Relaxed structures: La2AgGa10

In La2AgGa10, one Ga atom in 40 (site 1 of 4) was replaced by Zn or In. All runs used one cell of 52 atoms, in which the atoms and the lattice relaxed.

La2AgGa10 (C2/m), relaxed in r2SCAN:
{"group": "C2/m", "cell": {"a": 6.387, "b": 6.375, "c": 13.176, "beta": 103.88}, "sites": [["Ag", "2a", 0, 0, 0], ["Ga", "4h", 0, 0.2493, 0.5], ["Ga", "4i", 0.1027, 0.5, 0.2058], ["Ga", "4i", 0.1979, 0.5, 0.3974], ["Ga", "8j", 0.1975, 0.2506, 0.8947], ["La", "4i", 0.1462, 0, 0.2946]]}

La2AgGa10 (C2/m), relaxed in PBEsol:
{"group": "C2/m", "cell": {"a": 6.328, "b": 6.317, "c": 13.107, "beta": 103.84}, "sites": [["Ag", "2a", 0, 0, 0], ["Ga", "4h", 0, 0.2496, 0.5], ["Ga", "4i", 0.1032, 0.5, 0.2069], ["Ga", "4i", 0.1984, 0.5, 0.3976], ["Ga", "8j", 0.1971, 0.2504, 0.8938], ["La", "4i", 0.1469, 0, 0.2954]]}

La2AgGa10 (C2/m), relaxed in HISS:
{"group": "C2/m", "cell": {"a": 6.37, "b": 6.359, "c": 13.208, "beta": 103.79}, "sites": [["Ag", "2a", 0, 0, 0], ["Ga", "4h", 0, 0.2488, 0.5], ["Ga", "4i", 0.1027, 0.5, 0.2059], ["Ga", "4i", 0.197, 0.5, 0.3966], ["Ga", "8j", 0.1978, 0.2506, 0.8951], ["La", "4i", 0.1455, 0, 0.2941]]}

La2AgGa10 (C2/m), relaxed in HSE06:
{"group": "C2/m", "cell": {"a": 6.398, "b": 6.386, "c": 13.275, "beta": 103.78}, "sites": [["Ag", "2a", 0, 0, 0], ["Ga", "4h", 0, 0.249, 0.5], ["Ga", "4i", 0.1027, 0.5, 0.2062], ["Ga", "4i", 0.1971, 0.5, 0.3967], ["Ga", "8j", 0.1977, 0.2506, 0.8949], ["La", "4i", 0.1454, 0, 0.2941]]}

Zn substituting for Ga (site 1 of 4) in La2AgGa10 (C2/m), 1 in 40, relaxed in r2SCAN:
52
Lattice="-8.9961 -0.002 0.0065 0.002 8.9961 -0.0065 2.2589 2.2589 -12.834" pbc="T T T"
Ga -4.489 2.252 -11.476
Ga 0.011 2.252 -11.482
Ga -6.739 4.509 -11.485
Ga -2.244 4.509 -11.482
Ga -4.487 6.755 -11.481
Ga 0.013 6.755 -11.487
Ga -6.736 9.007 -11.475
Ga -2.241 9.007 -11.482
Ga -4.498 4.505 -10.19
Ga 0.014 4.505 -10.198
Ga -4.488 9.002 -10.18
Ga 0.011 9.003 -10.187
La -2.237 6.753 -9.05
La -6.737 2.26 -9.044
La -2.239 2.261 -9.048
La -6.736 6.754 -9.046
Ga -0.019 4.508 -7.752
Ga -4.45 4.506 -7.744
Ga -4.481 9.005 -7.724
Ga 0.004 9.006 -7.73
Ga -4.477 2.276 -6.413
Ga -0.019 2.278 -6.417
Ga -6.736 4.497 -6.437
Zn -2.235 4.494 -6.417
Ga -4.477 6.736 -6.417
Ga -0.017 6.736 -6.421
Ga -6.738 8.997 -6.417
Ga -2.238 8.994 -6.397
Ga -6.748 2.255 -5.104
Ga -2.249 2.278 -5.082
Ga -6.746 6.74 -5.11
Ga -2.248 6.709 -5.09
La -4.494 4.496 -3.784
La -0.002 4.498 -3.786
La -4.495 8.995 -3.788
La -0.001 8.996 -3.79
Ga -6.743 6.747 -2.654
Ga -6.744 2.248 -2.647
Ga -2.246 2.245 -2.636
Ga -2.246 6.756 -2.644
Ga 0.007 2.248 -1.352
Ga -6.748 4.5 -1.352
Ga -2.25 4.503 -1.352
Ga -4.496 6.746 -1.353
Ga 0.007 6.747 -1.358
Ga -6.748 8.994 -1.359
Ga -4.496 2.246 -1.347
Ga -2.25 8.998 -1.349
Ag -8.994 4.502 0.002
Ag -4.499 4.499 0
Ag -8.992 8.992 0
Ag -4.502 8.994 -0.002

Zn substituting for Ga (site 1 of 4) in La2AgGa10 (C2/m), 1 in 40, relaxed in PBEsol:
52
Lattice="-8.9126 -0.001 0.0063 0.001 8.9126 -0.0063 2.2374 2.2374 -12.7705" pbc="T T T"
Ag -2.223 2.237 -12.765
Ga -4.448 2.234 -11.409
Ga 0.01 2.234 -11.413
Ga -6.676 4.468 -11.417
Ga -2.222 4.467 -11.411
Ga -4.447 6.694 -11.414
Ga 0.012 6.694 -11.42
Ga -6.673 8.923 -11.41
Ga -2.219 8.923 -11.415
Ga -4.456 4.465 -10.122
Ga 0.015 4.465 -10.127
Ga -4.446 8.92 -10.118
Ga 0.012 8.92 -10.122
La -6.675 2.238 -8.99
La -2.219 2.238 -8.991
La -6.675 6.693 -8.992
La -2.218 6.692 -8.994
Ga -4.406 4.463 -7.699
Ga -0.028 4.464 -7.704
Ga -4.443 8.919 -7.688
Ga 0.001 8.919 -7.691
Ga -4.44 2.247 -6.383
Ga -0.01 2.248 -6.385
Ga -6.675 4.459 -6.408
Zn -2.218 4.456 -6.385
Ga -4.44 6.677 -6.385
Ga -0.009 6.677 -6.388
Ga -6.678 8.915 -6.385
Ga -2.222 8.913 -6.362
Ga -6.682 2.236 -5.079
Ga -2.226 2.265 -5.066
Ga -2.226 6.644 -5.071
Ga -6.682 6.68 -5.083
La -4.455 4.455 -3.777
La -0.001 4.456 -3.779
La -4.455 8.913 -3.778
La -0.001 8.912 -3.781
Ga -6.682 6.683 -2.653
Ga -6.683 2.226 -2.648
Ga -2.227 2.223 -2.643
Ga -2.228 6.693 -2.649
Ga -4.456 2.226 -1.351
Ga 0.004 2.227 -1.357
Ga -6.685 4.456 -1.355
Ga -2.23 4.459 -1.36
Ga -4.456 6.684 -1.356
Ga 0.004 6.685 -1.362
Ga -6.686 8.91 -1.36
Ga -2.23 8.913 -1.354
Ag -4.457 4.457 0
Ag 0.001 4.461 -0.006
Ag -8.91 8.91 0

Zn substituting for Ga (site 1 of 4) in La2AgGa10 (C2/m), 1 in 40, relaxed in HSE06:
52
Lattice="-9.0104 -0.0025 0.0065 0.0025 9.0104 -0.0065 2.2625 2.2625 -12.9485" pbc="T T T"
Ga -4.496 2.255 -11.582
Ga 0.011 2.256 -11.59
Ga -6.747 4.516 -11.592
Ga -2.247 4.516 -11.588
Ga -4.494 6.768 -11.585
Ga 0.013 6.768 -11.594
Ga -6.743 9.02 -11.58
Ga -2.243 9.021 -11.588
Ga -4.505 4.513 -10.278
Ga 0.017 4.513 -10.289
Ga -4.493 9.017 -10.264
Ga 0.014 9.019 -10.274
La -6.746 2.264 -9.136
La -2.24 2.265 -9.143
La -6.746 6.766 -9.137
La -2.239 6.765 -9.144
Ga -4.461 4.513 -7.827
Ga -0.015 4.514 -7.838
Ga -4.487 9.02 -7.801
Ga 0.005 9.021 -7.811
Ga -4.484 2.279 -6.468
Ga -0.017 2.28 -6.474
Ga -6.748 4.503 -6.496
Zn -2.238 4.5 -6.474
Ga -4.485 6.747 -6.474
Ga -0.016 6.747 -6.481
Ga -6.75 9.012 -6.474
Ga -2.24 9.011 -6.453
Ga -6.759 2.257 -5.138
Ga -2.251 2.278 -5.111
Ga -6.758 6.75 -5.147
Ga -2.251 6.723 -5.122
La -4.503 4.501 -3.805
La -0.003 4.503 -3.805
La -4.504 9.009 -3.811
La -0.002 9.008 -3.813
Ga -6.756 2.249 -2.675
Ga -2.25 2.245 -2.66
Ga -6.754 6.756 -2.685
Ga -2.25 6.767 -2.671
Ga -4.506 2.25 -1.355
Ga 0.007 2.251 -1.359
Ga -6.758 4.506 -1.36
Ga -2.254 4.51 -1.361
Ga -4.505 6.757 -1.363
Ga 0.007 6.759 -1.367
Ga -6.758 9.006 -1.368
Ga -2.254 9.01 -1.356
Ag -9.008 4.51 0.002
Ag -4.507 4.507 0
Ag -9.004 9.004 0
Ag -4.51 9.008 -0.002

In substituting for Ga (site 1 of 4) in La2AgGa10 (C2/m), 1 in 40, relaxed in r2SCAN:
52
Lattice="-9.0441 -0.0138 0.0075 0.0138 9.0441 -0.0075 2.2751 2.2751 -12.8418" pbc="T T T"
Ag -2.252 2.269 -12.828
Ga -4.511 2.256 -11.489
Ga 0.021 2.263 -11.497
Ga -6.767 4.526 -11.501
Ga -2.248 4.533 -11.491
Ga -4.504 6.79 -11.497
Ga 0.028 6.796 -11.503
Ga -6.759 9.045 -11.494
Ga -2.241 9.052 -11.5
Ga -4.513 4.525 -10.222
Ga 0.023 4.53 -10.228
Ga -4.503 9.045 -10.204
Ga 0.027 9.053 -10.211
La -2.247 2.249 -9.099
La -6.768 2.251 -9.07
La -6.763 6.795 -9.077
La -2.237 6.81 -9.105
Ga -4.604 4.526 -7.783
Ga 0.114 4.533 -7.787
Ga 0.036 9.055 -7.754
Ga -4.508 9.047 -7.748
Ga -2.237 9.043 -6.467
Ga -4.524 2.256 -6.417
Ga 0.013 2.262 -6.421
Ga -6.768 4.512 -6.375
In -2.247 4.522 -6.421
Ga -4.517 6.792 -6.421
Ga 0.019 6.799 -6.425
Ga -6.76 9.035 -6.421
Ga -6.78 2.239 -5.088
Ga -2.258 2.161 -5.054
Ga -6.772 6.783 -5.093
Ga -2.251 6.879 -5.059
La -4.52 9.038 -3.765
La 0.025 9.043 -3.772
La -4.535 4.513 -3.737
La 0.026 4.522 -3.743
Ga -6.778 2.248 -2.631
Ga -2.255 2.252 -2.614
Ga -6.77 6.779 -2.637
Ga -2.25 6.788 -2.62
Ga -2.258 4.523 -1.351
Ga 0.019 6.786 -1.353
Ga -4.521 2.247 -1.339
Ga 0.012 2.255 -1.345
Ga -6.777 4.516 -1.342
Ga -4.515 6.779 -1.345
Ga -6.77 9.035 -1.347
Ga -2.251 9.042 -1.341
Ag -4.515 4.515 0
Ag 0.006 4.527 -0.014
Ag -9.027 9.027 0

In substituting for Ga (site 1 of 4) in La2AgGa10 (C2/m), 1 in 40, relaxed in PBEsol:
52
Lattice="-8.9594 -0.0088 0.0072 0.0088 8.9594 -0.0072 2.2522 2.2522 -12.783" pbc="T T T"
Ag -2.232 2.249 -12.77
Ga -4.471 2.239 -11.426
Ga 0.018 2.243 -11.434
Ga -6.704 4.486 -11.436
Ga -2.227 4.491 -11.429
Ga -4.467 6.73 -11.434
Ga 0.023 6.734 -11.439
Ga -6.699 8.963 -11.432
Ga -2.222 8.968 -11.437
Ga -4.468 4.486 -10.16
Ga 0.019 4.489 -10.166
Ga 0.023 8.97 -10.151
Ga -4.464 8.964 -10.144
La -2.221 6.746 -9.052
La -6.706 2.233 -9.019
La -2.227 2.23 -9.046
La -6.703 6.734 -9.025
Ga -4.569 4.484 -7.743
Ga 0.112 4.489 -7.749
Ga -4.476 8.963 -7.714
Ga 0.032 8.968 -7.72
Ga -4.481 2.236 -6.388
Ga 0.011 2.241 -6.392
In -2.229 4.482 -6.392
Ga -4.476 6.728 -6.392
Ga 0.016 6.733 -6.395
Ga -6.703 8.956 -6.392
Ga -2.222 8.962 -6.448
Ga -6.709 4.475 -6.335
Ga -6.716 2.22 -5.063
Ga -6.71 6.729 -5.069
Ga -2.236 2.14 -5.034
Ga -2.232 6.821 -5.04
La -4.482 8.956 -3.758
La 0.02 8.959 -3.764
La -4.494 4.473 -3.731
La 0.022 4.48 -3.737
Ga -6.717 2.229 -2.632
Ga -2.237 2.234 -2.617
Ga -6.712 6.716 -2.639
Ga -2.234 6.721 -2.623
Ga -2.238 4.479 -1.354
Ga 0.013 6.723 -1.357
Ga -6.711 8.952 -1.351
Ga -4.482 2.23 -1.344
Ga 0.009 2.234 -1.349
Ga -6.715 4.475 -1.346
Ga -4.478 6.719 -1.349
Ga -2.234 8.956 -1.347
Ag -4.475 4.475 0
Ag 0.003 4.484 -0.013
Ag -8.948 8.948 0

In substituting for Ga (site 1 of 4) in La2AgGa10 (C2/m), 1 in 40, relaxed in HISS:
52
Lattice="-9.0188 -0.013 0.0076 0.013 9.0188 -0.0076 2.2687 2.2687 -12.88" pbc="T T T"
Ag -2.245 2.264 -12.867
Ga -4.498 2.251 -11.529
Ga 0.02 2.258 -11.537
Ga -6.749 4.514 -11.54
Ga -2.242 4.52 -11.53
Ga -4.491 6.77 -11.537
Ga 0.027 6.777 -11.543
Ga -6.741 9.021 -11.536
Ga -2.234 9.027 -11.541
Ga 0.023 4.518 -10.255
Ga -4.501 4.513 -10.249
Ga -4.491 9.02 -10.237
Ga 0.027 9.028 -10.243
La -6.748 2.247 -9.105
La -2.238 2.245 -9.132
La -6.743 6.78 -9.111
La -2.229 6.792 -9.137
Ga -4.585 4.516 -7.813
Ga 0.11 4.521 -7.818
Ga -4.494 9.024 -7.784
Ga 0.036 9.031 -7.79
Ga -2.23 9.017 -6.484
Ga -4.515 2.248 -6.436
Ga 0.015 2.254 -6.44
Ga -6.749 4.499 -6.396
In -2.24 4.508 -6.44
Ga -4.509 6.778 -6.44
Ga 0.021 6.784 -6.444
Ga -6.741 9.01 -6.44
Ga -6.762 2.233 -5.09
Ga -2.252 2.159 -5.062
Ga -6.755 6.763 -5.096
Ga -2.247 6.854 -5.067
La -4.511 9.011 -3.769
La 0.022 9.016 -3.775
La -4.523 4.498 -3.743
La 0.024 4.507 -3.748
Ga -6.759 2.242 -2.637
Ga -2.249 2.246 -2.625
Ga -6.751 6.759 -2.643
Ga -2.244 6.77 -2.631
Ga 0.018 6.767 -1.351
Ga -4.508 2.242 -1.337
Ga 0.011 2.248 -1.343
Ga -6.759 4.503 -1.339
Ga -2.252 4.51 -1.35
Ga -4.502 6.76 -1.343
Ga -6.753 9.01 -1.344
Ga -2.246 9.018 -1.34
Ag -4.502 4.502 0
Ag 0.005 4.513 -0.013
Ag -9.003 9.003 0

In substituting for Ga (site 1 of 4) in La2AgGa10 (C2/m), 1 in 40, relaxed in HSE06:
52
Lattice="-9.0574 -0.0092 0.0081 0.0092 9.0574 -0.0081 2.2781 2.2781 -12.9478" pbc="T T T"
Ag -2.255 2.275 -12.934
Ga -4.518 2.264 -11.586
Ga 0.02 2.269 -11.595
Ga -6.777 4.537 -11.597
Ga -2.251 4.541 -11.588
Ga -4.513 6.804 -11.595
Ga 0.025 6.808 -11.601
Ga -6.772 9.063 -11.594
Ga -2.246 9.068 -11.598
Ga -4.519 4.536 -10.298
Ga 0.022 4.539 -10.305
Ga -4.512 9.063 -10.285
Ga 0.025 9.068 -10.292
La -6.776 2.26 -9.154
La -2.247 2.258 -9.181
La -6.773 6.813 -9.16
La -2.241 6.823 -9.186
Ga -4.61 4.537 -7.852
Ga 0.111 4.541 -7.857
Ga -4.519 9.064 -7.824
Ga 0.034 9.07 -7.83
Ga -4.535 2.259 -6.469
Ga 0.014 2.264 -6.474
In -2.252 4.53 -6.474
Ga -4.53 6.808 -6.474
Ga 0.019 6.813 -6.479
Ga -6.774 9.052 -6.474
Ga -2.244 9.059 -6.524
Ga -6.781 4.522 -6.424
Ga -6.792 2.244 -5.117
Ga -2.263 2.167 -5.09
Ga -6.786 6.798 -5.124
Ga -2.259 6.888 -5.096
La -4.544 4.519 -3.762
La 0.02 4.525 -3.767
La -4.534 9.051 -3.788
La 0.018 9.054 -3.794
Ga -6.79 2.253 -2.656
Ga -6.784 6.79 -2.663
Ga -2.26 2.256 -2.643
Ga -2.258 6.798 -2.65
Ga 0.01 2.258 -1.353
Ga -2.263 4.529 -1.36
Ga -4.526 6.791 -1.352
Ga 0.014 6.796 -1.361
Ga -6.785 9.05 -1.354
Ga -2.259 9.055 -1.351
Ga -4.529 2.253 -1.347
Ga -6.789 4.524 -1.35
Ag -4.523 4.523 0
Ag 0.003 4.533 -0.014
Ag -9.045 9.045 0
